Relaxed surfaces of ScAlCo (Cmcm)

Miller indices refer to the conventional cell with roughly a = 5.1 Å, b = 8.8 Å, c = 8.2 Å. A slab's termination, or an adsorbate's site, needn't be the most stable one. Unless it was free, the lattice is the bulk crystal's, which may come from another functional.

A (001) slab (16 Al, 16 Co and 16 Sc atoms, net moment 0.3 μB), relaxed in r2SCAN:
48
Lattice="5.0629 0 0 0 8.8343 0 0 0 31.559" pbc="T T F"
Sc 2.531 8.562 7.892
Al 2.531 2.748 8.096
Sc 0 5.709 8.187
Al 0 1.478 9.232
Al 2.531 5.895 9.456
Co 1.138 3.758 9.708
Co 3.925 3.758 9.708
Co 1.136 7.927 9.666
Co 3.927 7.927 9.666
Sc 2.531 1.422 10.846
Sc 0 5.833 11.155
Al 0 0.073 11.642
Al 2.531 4.411 11.656
Sc 0 2.927 12.136
Sc 2.531 7.439 12.085
Co 1.345 0.688 13.699
Co 3.718 0.688 13.699
Al 2.531 2.83 13.687
Co 1.195 5.108 13.705
Co 3.868 5.108 13.705
Al 0 7.286 13.706
Sc 0 2.976 15.234
Sc 2.531 7.387 15.219
Al 0 0.005 15.779
Al 2.531 4.412 15.78
Sc 2.531 1.441 16.325
Sc 0 5.865 16.34
Al 0 1.587 17.872
Co 1.187 3.729 17.86
Co 3.876 3.729 17.86
Al 2.531 5.965 17.853
Co 1.336 8.144 17.854
Co 3.727 8.144 17.854
Sc 2.531 1.49 19.423
Sc 0 5.813 19.474
Al 0 0.006 19.903
Al 2.531 4.344 19.917
Sc 2.531 7.418 20.404
Sc 0 2.995 20.713
Co 1.393 0.66 21.851
Co 3.669 0.66 21.851
Co 1.396 5.325 21.893
Co 3.667 5.325 21.893
Al 0 7.356 22.103
Al 2.531 2.939 22.327
Sc 2.531 7.542 23.372
Al 0 1.67 23.463
Sc 0 4.689 23.667

A (001) slab (16 Al, 16 Co and 16 Sc atoms), relaxed in r2SCAN with the first 20 atoms held:
48
Lattice="5.0629 0 0 0 8.8343 0 0 0 31.0235" pbc="T T F"
Sc 0 2.971 12.15
Sc 2.531 7.388 12.15
Co 1.343 0.689 13.697
Co 3.72 0.689 13.697
Al 2.531 2.858 13.697
Co 1.189 5.107 13.697
Co 3.874 5.107 13.697
Al 0 7.276 13.697
Sc 0 2.971 15.244
Sc 2.531 7.388 15.244
Al 0 0 15.78
Al 2.531 4.417 15.78
Sc 2.531 1.446 16.315
Sc 0 5.864 16.315
Al 0 1.559 17.862
Co 1.189 3.728 17.862
Co 3.874 3.728 17.862
Al 2.531 5.976 17.862
Co 1.343 8.145 17.862
Co 3.72 8.145 17.862
Sc 0 3.88 7.667
Sc 2.531 8.298 7.667
Al 2.531 2.311 8.13
Al 0 6.728 8.13
Al 0 1.4 9.286
Al 2.531 5.817 9.286
Co 1.268 3.623 9.729
Co 3.795 3.623 9.729
Co 1.264 8.04 9.729
Co 3.799 8.04 9.729
Sc 2.531 1.395 10.99
Sc 0 5.812 10.99
Al 0 0.034 11.663
Al 2.531 4.451 11.663
Sc 2.531 1.446 19.476
Sc 0 5.864 19.476
Al 2.531 4.371 19.884
Al 0 8.788 19.884
Sc 0 3.019 20.548
Sc 2.531 7.436 20.548
Co 1.15 0.863 21.837
Co 3.913 0.863 21.837
Co 1.381 5.28 21.837
Co 3.682 5.28 21.837
Al 2.531 2.907 22.209
Al 0 7.325 22.209
Sc 0 4.209 23.411
Sc 2.531 8.626 23.411

A (010) slab (16 Al, 16 Co and 16 Sc atoms, net moment 0.7 μB), relaxed in r2SCAN:
48
Lattice="5.0629 0 0 0 8.3295 0 0 0 31.269" pbc="T T F"
Al 2.531 6.247 7.353
Sc 0 4.589 7.563
Sc 0 7.905 7.563
Co 1.126 2.082 8.531
Co 3.937 2.082 8.531
Al 2.531 4.182 8.985
Al 2.531 8.313 8.985
Co 1.172 6.247 9.623
Co 3.891 6.247 9.623
Sc 0 0.533 10.455
Sc 0 3.632 10.455
Al 2.531 2.082 10.652
Al 0 6.247 11.833
Sc 2.531 4.714 11.974
Sc 2.531 7.78 11.974
Co 1.321 2.082 12.765
Co 3.742 2.082 12.765
Al 0 4.179 13.425
Al 0 8.316 13.425
Co 1.339 6.247 14.115
Co 3.724 6.247 14.115
Sc 2.531 0.539 14.863
Sc 2.531 3.626 14.863
Al 0 2.082 14.985
Al 2.531 6.247 16.284
Sc 0 4.704 16.406
Sc 0 7.791 16.406
Co 1.192 2.082 17.154
Co 3.87 2.082 17.154
Al 2.531 0.014 17.844
Al 2.531 4.151 17.844
Co 1.211 6.247 18.504
Co 3.852 6.247 18.504
Sc 0 0.55 19.295
Sc 0 3.615 19.295
Al 2.531 2.082 19.436
Al 0 6.247 20.617
Sc 2.531 4.697 20.814
Sc 2.531 7.797 20.814
Co 1.36 2.082 21.646
Co 3.703 2.082 21.646
Al 0 0.017 22.284
Al 0 4.148 22.284
Co 1.405 6.247 22.738
Co 3.658 6.247 22.738
Sc 2.531 0.425 23.706
Sc 2.531 3.74 23.706
Al 0 2.082 23.916

A (021) slab (24 Al, 24 Co and 24 Sc atoms, net moment 3.4 μB), relaxed in r2SCAN:
72
Lattice="5.0629 0 0 0 18.8565 0 0 0 26.6072" pbc="T T F"
Al 2.531 1.876 7.602
Sc 0 3.796 7.559
Al 2.531 18.091 7.896
Sc 2.531 15.236 7.964
Al 0 6.739 8.155
Sc 2.531 8.469 8.412
Sc 0 0.612 8.535
Al 2.531 5.367 9.208
Co 1.27 12.879 9.259
Co 3.793 12.879 9.259
Al 0 14.95 9.268
Co 1.376 3.093 9.356
Co 3.687 3.093 9.356
Co 1.319 17.007 9.737
Co 3.744 17.007 9.737
Co 1.247 7.401 10.045
Co 3.816 7.401 10.045
Sc 0 9.945 10.181
Sc 2.531 0.711 10.409
Sc 0 5.033 10.72
Al 2.531 11.437 10.773
Sc 2.531 14.561 10.894
Al 0 2.136 11.065
Al 2.531 8.945 11.377
Al 0 18.436 11.402
Sc 0 12.784 11.622
Al 0 15.863 11.729
Al 2.531 6.322 11.823
Sc 2.531 3.45 11.907
Sc 0 7.79 12.36
Sc 2.531 17.247 12.394
Co 1.198 10.473 12.834
Co 3.865 10.473 12.834
Co 1.323 1.083 13.027
Co 3.74 1.083 13.027
Al 2.531 12.594 13.204
Al 0 3.274 13.404
Co 1.208 14.785 13.58
Co 3.855 14.785 13.58
Co 1.333 5.395 13.773
Co 3.73 5.395 13.773
Sc 2.531 8.078 14.248
Sc 0 17.478 14.213
Sc 0 12.418 14.7
Al 0 9.546 14.784
Al 2.531 0.005 14.879
Sc 2.531 3.084 14.985
Al 0 6.923 15.23
Al 2.531 16.289 15.206
Al 2.531 13.732 15.542
Sc 0 1.307 15.713
Al 0 4.431 15.834
Sc 2.531 10.835 15.888
Sc 0 15.157 16.199
Sc 2.531 5.923 16.426
Co 1.284 8.467 16.563
Co 3.779 8.467 16.563
Co 1.212 17.718 16.871
Co 3.851 17.718 16.871
Al 2.531 0.918 17.339
Co 1.262 2.989 17.348
Co 3.801 2.989 17.348
Co 1.156 12.775 17.251
Co 3.907 12.775 17.251
Al 0 10.501 17.4
Sc 2.531 15.256 18.072
Sc 0 7.399 18.195
Al 2.531 9.129 18.452
Sc 0 0.632 18.643
Al 0 16.634 18.711
Sc 2.531 12.072 19.048
Al 0 13.992 19.005

A (011) slab (16 Al, 16 Co and 16 Sc atoms, net moment 1.7 μB), relaxed in r2SCAN:
48
Lattice="5.0629 0 0 0 12.1419 0 0 0 26.7545" pbc="T T F"
Sc 0 9.62 7.62
Sc 2.531 4.389 8.2
Co 1.304 7.156 8.269
Co 3.759 7.156 8.269
Al 0 0.22 8.375
Al 0 2.783 8.76
Al 2.531 9.155 8.847
Al 0 5.325 9.217
Sc 2.531 1.301 9.417
Co 1.173 10.899 9.919
Co 3.889 10.899 9.919
Sc 0 8.239 10.29
Sc 2.531 6.363 10.495
Co 1.338 3.741 10.728
Co 3.725 3.741 10.728
Sc 0 1.082 11.242
Al 2.531 9.24 11.464
Al 0 5.64 11.876
Al 2.531 11.804 11.896
Al 2.531 2.234 12.29
Sc 0 10.391 12.466
Co 1.333 7.615 12.89
Co 3.73 7.615 12.89
Sc 2.531 5.032 13.256
Sc 0 3.182 13.499
Co 1.199 0.599 13.865
Co 3.864 0.599 13.865
Sc 2.531 9.966 14.289
Al 0 5.98 14.464
Al 2.531 2.574 14.879
Al 0 8.552 14.858
Al 0 11.116 15.291
Sc 2.531 7.132 15.512
Co 1.193 4.473 16.027
Co 3.87 4.473 16.027
Sc 0 1.852 16.26
Sc 2.531 12.117 16.464
Co 1.358 9.457 16.835
Co 3.705 9.457 16.835
Sc 0 6.913 17.338
Al 2.531 2.889 17.538
Al 0 11.202 17.907
Al 2.531 5.432 17.994
Al 2.531 7.995 18.38
Co 1.227 1.059 18.485
Co 3.835 1.059 18.485
Sc 0 3.826 18.555
Sc 2.531 10.736 19.134
